Relaxed structures: CoSi on InGaAs2(110)

The contact is strained to fit the semiconductor's face, in one or more orientations, and the learned potential PET-MAD chose the terminations. DFT then relaxed each cell, with the semiconductor's middle held.

A periodic cell with two interfaces (As36Co56Ga18In18Si54), relaxed in r2SCAN:
182
Lattice="0 5.9201 0 -12.4624 0 0 -0.3812 -2.8022 40.9131" pbc="T T T"
Ga -12.462 0 1.038
Ga -8.308 0 1.038
Ga -4.154 0 1.038
As -10.385 1.363 1.038
As -6.231 1.363 1.038
As -2.077 1.363 1.038
In -10.385 2.96 3.116
In -6.231 2.96 3.116
In -2.077 2.96 3.116
As -12.462 4.557 3.116
As -8.308 4.557 3.116
As -4.154 4.557 3.116
Ga -12.462 0 5.193
Ga -8.308 0 5.193
Ga -4.154 0 5.193
As -10.385 1.363 5.193
As -6.231 1.363 5.193
As -2.077 1.363 5.193
As -12.49 4.527 7.189
As -8.308 4.495 7.215
In -10.428 2.928 7.316
In -2.088 2.927 7.295
In -6.162 2.985 7.276
As -4.105 4.63 7.316
Ga -0.189 -0.16 9.317
Ga -8.378 -0.058 9.251
As -10.513 1.171 9.308
As -6.237 1.307 9.313
Ga -4.016 0.167 9.417
As -1.947 1.566 9.531
In -0.908 3.734 11.098
In -6.304 3.039 11.248
As -8.558 4.506 11.262
As -3.713 4.458 11.262
In -10.306 2.487 11.544
As -1.901 1.438 13.191
Co -2.906 -0.632 13.337
Co -9.052 -0.555 13.412
Co -12.224 2.528 13.351
Si -8.037 1.449 13.466
Si -5.036 4.38 13.482
Si -11.221 4.529 13.502
Co -5.981 2.364 13.641
Si -4.5 0.817 14.231
Si -10.733 0.893 14.156
Co -0.388 0.043 14.34
Co -9.735 2.946 14.312
Si -7.608 3.811 14.256
Si -1.395 3.858 14.278
Co -6.577 -0.059 14.431
Co -3.492 2.914 14.374
Co -2.596 0.832 15.585
Co -8.843 0.854 15.61
Co -11.944 3.851 15.619
Si -6.649 1.766 15.75
Si -0.395 1.808 15.67
Co -5.696 3.819 15.714
Si -9.744 4.737 15.674
Si -3.522 4.723 15.688
Si -0.987 -0.606 16.515
Si -10.344 2.335 16.5
Si -4.092 2.31 16.535
Si -7.227 -0.641 16.55
Co -11.312 0.238 16.556
Co -5.076 0.211 16.599
Co -8.22 3.181 16.59
Co -1.961 3.187 16.561
Co -9.113 -0.641 17.863
Co -2.866 -0.64 17.861
Si -8.191 1.399 17.939
Si -1.947 1.402 17.925
Co -12.22 2.326 17.853
Co -5.989 2.305 17.89
Si -11.302 4.37 17.923
Si -5.059 4.35 17.95
Co -6.626 -0.026 18.808
Co -0.39 -0.019 18.796
Si -10.724 0.842 18.753
Si -4.482 0.832 18.773
Co -9.748 2.941 18.798
Co -3.496 2.932 18.803
Si -7.609 3.794 18.77
Si -1.368 3.8 18.758
Co -8.838 0.85 20.098
Co -2.593 0.848 20.099
Co -11.949 3.811 20.095
Co -5.71 3.809 20.101
Si -9.76 -1.193 20.16
Si -3.511 -1.197 20.165
Si -6.639 1.766 20.163
Si -0.404 1.766 20.161
Si -7.219 -0.629 20.99
Si -0.984 -0.629 20.997
Co -11.32 0.229 21.032
Co -5.08 0.229 21.029
Si -10.34 2.332 20.99
Si -4.096 2.329 20.995
Co -8.204 3.192 21.028
Co -1.964 3.187 21.035
Co -9.108 -0.641 22.325
Co -2.864 -0.645 22.333
Co -12.22 2.312 22.334
Co -5.987 2.317 22.324
Si -8.185 1.401 22.383
Si -1.942 1.395 22.404
Si -11.306 4.359 22.399
Si -5.056 4.36 22.389
Co -6.617 -0.022 23.242
Si -10.725 0.834 23.224
Si -4.481 0.836 23.217
Si -7.602 3.801 23.207
Si -1.376 3.791 23.235
Co -0.386 -0.033 23.292
Co -9.738 2.942 23.254
Co -3.503 2.934 23.257
Co -8.846 0.862 24.542
Co -5.725 3.83 24.549
Si -9.756 -1.192 24.635
Si -3.504 -1.206 24.648
Co -2.612 0.839 24.567
Si -6.642 1.772 24.604
Co -11.981 3.799 24.571
Si -0.416 1.741 24.658
Si -7.211 -0.587 25.438
Si -10.303 2.345 25.449
Co -11.285 0.202 25.53
Co -5.073 0.246 25.475
Si -4.08 2.348 25.458
Co -8.198 3.193 25.457
Co -1.962 3.19 25.494
Si -0.981 -0.645 25.556
Co -5.982 2.341 26.733
Co -2.866 -0.598 26.822
Co -9.063 -0.548 26.76
Co -12.119 2.285 26.756
Si -11.477 -1.581 26.89
Si -5.033 -1.528 26.886
Si -1.946 1.457 26.927
Si -8.142 1.474 27.039
Si -7.503 3.865 27.522
Co -6.504 -0.018 27.686
Co -0.336 0.07 27.743
Si -4.408 0.913 27.656
Si -10.554 0.988 27.691
Co -3.477 2.999 27.69
Co -9.677 3.082 27.741
As -1.973 -1.36 28.864
Ga -0.655 2.42 28.964
As -10.619 -0.916 29.112
Ga -4.711 3.047 29.609
As -6.566 -1.226 29.726
Ga -8.578 3.075 29.768
In -2.426 -0.053 31.221
As -0.436 1.731 31.399
In -10.792 0.198 31.575
As -4.409 1.713 31.638
In -6.568 0.306 31.831
As -8.702 1.772 31.778
As -2.429 -1.39 33.543
As -10.81 -1.447 33.615
Ga -0.43 3.062 33.579
As -6.567 -1.486 33.703
Ga -4.442 3.112 33.676
Ga -8.703 3.202 33.751
In -10.767 0.158 35.72
In -6.612 0.158 35.72
In -2.458 0.158 35.72
As -8.69 1.755 35.72
As -4.535 1.755 35.72
As -0.381 1.755 35.72
As -10.767 -1.44 37.798
As -6.612 -1.44 37.798
As -2.458 -1.44 37.798
Ga -8.69 3.118 37.798
Ga -4.535 3.118 37.798
Ga -0.381 3.118 37.798
In -10.767 0.158 39.875
In -6.612 0.158 39.875
In -2.458 0.158 39.875
As -8.69 1.755 39.875
As -4.535 1.755 39.875
As -0.381 1.755 39.875
